Relaxed surfaces of CuBi3Zr2 (P-4m2)

Miller indices refer to the conventional cell with roughly a = 4.1 Å, c = 8.8 Å. A slab's termination, or an adsorbate's site, needn't be the most stable one. Unless it was free, the lattice is the bulk crystal's, which may come from another functional.

A (001) slab (3 Bi, 1 Cu and 2 Zr atoms), relaxed in RPBE:
6
Lattice="4.0987 0 0 0 4.0987 0 0 0 21.6479" pbc="T T F"
Bi 0 2.049 7.571
Zr 2.049 0 8.495
Cu 0 0 10.824
Bi 2.049 2.049 10.824
Zr 0 2.049 13.153
Bi 2.049 0 14.077

A (001) slab with H added as an adsorbate (6 Bi, 2 Cu, 1 H and 4 Zr atoms), relaxed in RPBE with the first 8 atoms held:
13
Lattice="4.0987 4.0987 0 -4.0987 4.0987 0 0 0 21.6479" pbc="T T F"
Bi 0 2.049 6.321
Bi 0 6.148 6.321
Zr -2.049 4.099 7.245
Zr 2.049 4.099 7.245
Cu 0 0 9.574
Bi -2.049 2.049 9.574
Bi 2.049 2.049 9.574
Cu 0 4.099 9.574
H 4.054 4.099 11.23
Zr 0.003 1.894 11.978
Zr 0.003 6.303 11.978
Bi -1.861 4.099 13.028
Bi 1.866 4.099 13.055

A (001) slab with H added as an adsorbate (6 Bi, 2 Cu, 1 H and 4 Zr atoms), relaxed in RPBE with the first 8 atoms held:
13
Lattice="4.0987 4.0987 0 -4.0987 4.0987 0 0 0 21.6479" pbc="T T F"
Bi 0 2.049 6.321
Bi 0 6.148 6.321
Zr -2.049 4.099 7.245
Zr 2.049 4.099 7.245
Cu 0 0 9.574
Bi -2.049 2.049 9.574
Bi 2.049 2.049 9.574
Cu 0 4.099 9.574
Zr 0 6.147 11.887
Zr 0 2.049 12.031
Bi -2.049 4.098 12.775
Bi 2.049 4.098 12.775
H 0 2.044 13.919

A (001) slab with Cl added as an adsorbate (6 Bi, 1 Cl, 2 Cu and 4 Zr atoms), relaxed in RPBE with the first 8 atoms held:
13
Lattice="4.0987 4.0987 0 -4.0987 4.0987 0 0 0 21.6479" pbc="T T F"
Bi 0 2.049 6.321
Bi 0 6.148 6.321
Zr -2.049 4.099 7.245
Zr 2.049 4.099 7.245
Cu 0 0 9.574
Bi -2.049 2.049 9.574
Bi 2.049 2.049 9.574
Cu 0 4.099 9.574
Zr 0 6.144 11.899
Zr 0 2.053 12.129
Bi -2.054 4.099 12.684
Bi 2.054 4.099 12.684
Cl 0.001 2.057 14.667

A (001) slab with Cl added as an adsorbate (6 Bi, 1 Cl, 2 Cu and 4 Zr atoms), relaxed in RPBE with the first 8 atoms held:
13
Lattice="4.0987 4.0987 0 -4.0987 4.0987 0 0 0 21.6479" pbc="T T F"
Bi 0 2.049 6.321
Bi 0 6.148 6.321
Zr -2.049 4.099 7.245
Zr 2.049 4.099 7.245
Cu 0 0 9.574
Bi -2.049 2.049 9.574
Bi 2.049 2.049 9.574
Cu 0 4.099 9.574
Zr -0.006 1.617 11.966
Zr -0.006 6.58 11.966
Bi -1.588 4.099 12.567
Bi 1.576 4.099 12.565
Cl 4.089 4.099 14.274
